Relaxed crystal structures

Y2W2O9 (P21/c), relaxed in HSE06:
{"group": "P2_1/c", "cell": {"a": 7.517, "b": 9.636, "c": 9.137, "beta": 108.03}, "sites": [["Y", "4e", 0.204, 0.0492, 0.4296], ["Y", "4e", 0.2723, 0.0615, 0.8383], ["W", "4e", 0.08, 0.7227, 0.4658], ["W", "4e", 0.4368, 0.7427, 0.2694], ["O", "4e", 0.0019, 0.5927, 0.3208], ["O", "4e", 0.0513, 0.104, 0.6067], ["O", "4e", 0.0933, 0.2059, 0.932], ["O", "4e", 0.237, 0.6327, 0.1477], ["O", "4e", 0.2506, 0.6817, 0.8695], ["O", "4e", 0.2758, 0.6222, 0.5863], ["O", "4e", 0.3923, 0.2104, 0.3329], ["O", "4e", 0.4336, 0.0963, 0.6515], ["O", "4e", 0.4902, 0.1114, 0.0877]]}

Rb3CuO2 (P21/c), relaxed in HSE06:
{"group": "P2_1/c", "cell": {"a": 6.765, "b": 9.723, "c": 9.46, "beta": 112.12}, "sites": [["Rb", "4e", 0.2394, 0.0254, 0.3742], ["Rb", "4e", 0.2536, 0.0322, 0.996], ["Rb", "4e", 0.2569, 0.7083, 0.1873], ["Cu", "4e", 0.2106, 0.1793, 0.6728], ["O", "4e", 0.0045, 0.6982, 0.3782], ["O", "4e", 0.4308, 0.0608, 0.7213]]}

AgSbTe (Pnma), relaxed in HSE06:
{"group": "Pnma", "cell": {"a": 13.484, "b": 4.528, "c": 6.6}, "sites": [["Ag", "4c", 0.1701, 0.25, 0.0714], ["Sb", "4c", 0.018, 0.25, 0.3647], ["Te", "4c", 0.1639, 0.75, 0.8286]]}

Li3LuO3 (R-3), relaxed in HSE06:
{"group": "R-3", "cell": {"a": 5.702, "c": 15.645}, "sites": [["Li", "18f", 0.0228, 0.2983, 0.1239], ["Lu", "6c", 0, 0, 0.3309], ["O", "18f", 0.0038, 0.3757, 0.9146]]}

Sr4As2O (I4/mmm), relaxed in HSE06:
{"group": "I4/mmm", "cell": {"a": 4.847, "c": 16.357}, "sites": [["Sr", "4c", 0, 0.5, 0], ["Sr", "4e", 0, 0, 0.1733], ["As", "4e", 0, 0, 0.364], ["O", "2a", 0, 0, 0]]}

CdTe (F-43m), relaxed in HSE06:
{"group": "F-43m", "cell": {"a": 6.573}, "sites": [["Cd", "4a", 0, 0, 0], ["Te", "4c", 0.25, 0.25, 0.25]]}

Rb3CuO2 (P41212), relaxed in HSE06:
{"group": "P4_12_12", "cell": {"a": 6.298, "c": 14.65}, "sites": [["Cu", "4a", 0.0028, 0.0028, 0], ["Rb", "4a", 0.5358, 0.5358, 0], ["Rb", "8b", 0.0157, 0.5166, 0.1253], ["O", "8b", 0.2052, 0.8034, -0.0083]]}
